Relaxed structures from a DFT study of Hf(NMe2)4 adsorbed on hydroxylated monoclinic ZrO2(-111), with 4.5 bridging OH per nm²

They can include metastable forms and reference structures, such as a clean host or a free molecule. Learned potentials proposed many of the starting structures, and made any amorphous part.

A slab (C8H36HfN4O78Zr36), relaxed in r2SCAN+rVV10 with the first 45 atoms held:
163
Lattice="11.9703 0 0 -4.9808 11.1149 0 0 0 34" pbc="T T F"
H 0.136 2.003 5.001
H 6.455 5.707 5.001
H 0.808 9.414 5
H 7.439 2.711 5.131
H 1.79 6.416 5.131
H -3.862 10.115 5.135
O -0.314 2.757 5.399
O 6.005 6.461 5.4
O 0.357 10.167 5.4
O 7.946 3.331 5.665
O 2.297 7.037 5.664
O -3.355 10.739 5.665
O 10.665 0.424 6.316
O 5.014 4.129 6.315
O -0.636 7.834 6.316
O 4.149 0.677 6.63
O 8.146 0.699 6.563
Zr 9.684 2.355 6.648
O -1.501 4.382 6.631
O 2.496 4.404 6.561
Zr 4.033 6.059 6.648
O -3.155 8.109 6.562
O 4.819 8.087 6.63
Zr -1.617 9.764 6.647
Zr 3.741 2.632 7.046
Zr -1.91 6.337 7.046
Zr 4.411 10.042 7.046
Zr 6.226 0.108 7.101
Zr 0.575 3.813 7.1
Zr 6.894 7.518 7.101
O 1.75 2.014 7.175
O 8.07 5.719 7.178
O 2.42 9.424 7.178
Zr 0.501 0.4 7.405
Zr 6.821 4.106 7.405
Zr 1.17 7.811 7.405
O 5.89 2.14 7.743
O 0.24 5.845 7.743
O 6.559 9.55 7.743
O -0.659 2.231 8.026
O 5.661 5.936 8.027
O 0.011 9.641 8.027
O 8.57 3.07 8.241
O 2.919 6.775 8.241
O -2.731 10.48 8.24
O 3.8 3.022 8.97
O -1.86 6.707 8.989
O 4.471 10.426 8.999
O 6.694 0.187 9.319
O 1.018 3.901 9.307
O 7.354 7.603 9.336
O 0.239 0.315 9.549
O 6.567 4.018 9.546
O 0.915 7.732 9.545
Zr 5.567 2.021 9.83
Zr -0.093 5.74 9.838
Zr 6.211 9.459 9.893
O 4.247 0.464 10.003
O 4.912 7.873 10.01
O -1.403 4.166 10.058
Zr -0.282 2.337 10.182
Zr 6.04 6.042 10.164
Zr 0.395 9.755 10.161
Zr -2.679 10.963 10.247
Zr 8.625 3.542 10.273
Zr 2.97 7.266 10.258
O 9.744 1.729 10.431
O 4.091 5.436 10.411
O -1.562 9.134 10.4
Zr 2.768 3.876 10.547
Zr 8.467 0.135 10.616
Zr -2.878 7.574 10.585
O 1.779 1.883 10.849
O 8.11 5.554 10.9
O 2.46 9.292 10.899
O 7.303 1.984 11.094
O 1.639 5.7 11.095
O -3.991 9.412 11.129
O 4.508 2.886 11.388
O -1.107 6.603 11.433
O 5.229 10.302 11.502
O -0.25 2.759 12.238
O 6.095 6.556 12.184
O 0.443 10.221 12.178
O 3.327 7.329 12.382
O -2.313 11.074 12.383
O 8.985 3.603 12.509
O 8.163 0.098 12.743
O 2.441 3.763 12.652
O -3.222 7.453 12.686
Zr 1.54 1.762 12.979
Zr 7.837 5.473 13.018
Zr 2.17 9.191 13.024
O 6.528 3.908 13.171
O 0.256 0.179 13.325
Zr 7.674 2.083 13.275
Zr 4.544 3.269 13.316
Zr 2.133 5.795 13.312
O 0.936 7.586 13.271
Zr -3.539 9.498 13.314
Zr -1.061 6.978 13.364
Zr 5.258 10.687 13.588
O 5.755 1.492 13.655
O 4.173 5.227 13.797
Zr 4.972 7.241 13.762
O -1.468 8.917 13.757
Zr -0.669 10.963 13.78
Zr -1.239 3.63 13.89
O 0.189 5.21 13.864
O 6.518 8.888 13.881
O 3.982 9.119 14.033
O 3.309 1.781 14.119
O -2.331 5.462 14.083
O 9.709 1.606 14.23
O 0.561 2.604 14.68
O 1.1 10.048 14.724
O 6.702 6.238 14.767
O 2.972 6.833 15.037
O -2.538 10.556 15.02
O 7.877 2.909 15.271
H 1.081 3.123 15.298
H 7.211 6.882 15.272
H 1.626 10.649 15.312
H 2.044 0.229 15.404
H 2.49 7.576 15.419
H 7.188 3.496 15.593
H 0.051 0.837 15.824
H 5.805 2.078 15.936
N 5.287 10.784 16.008
H 7.324 10.231 16.127
N 10.354 3.554 16.291
H 8.711 4.912 16.259
H 5.607 8.725 16.324
Hf 9.153 1.571 16.386
H 3.917 9.239 16.448
C 6.68 11.082 16.376
H 5.081 0.631 16.619
H -1.705 5.66 16.594
N 7.2 0.693 16.729
C 5.905 1.357 16.74
C 4.939 9.531 16.672
C 9.657 4.762 16.77
H 0.288 4.297 16.908
H 0.108 2.53 17.024
C -0.414 3.477 17.136
H 11.783 0.152 17.449
H 1.473 9.968 17.494
H 5.715 1.859 17.703
H 9.479 4.707 17.85
H 5.065 9.594 17.761
C 2.142 10.792 17.786
H 3.115 10.378 18.023
H 7.973 2.94 18.14
H -0.682 3.567 18.194
N 9.521 1.508 18.41
H 6.716 0.105 18.713
C 8.556 2.452 18.94
H 10.931 0.129 19.129
C 10.235 0.883 19.489
H 9.032 3.267 19.508
H 7.823 1.967 19.602
H 10.811 1.613 20.082
H 9.544 0.384 20.189
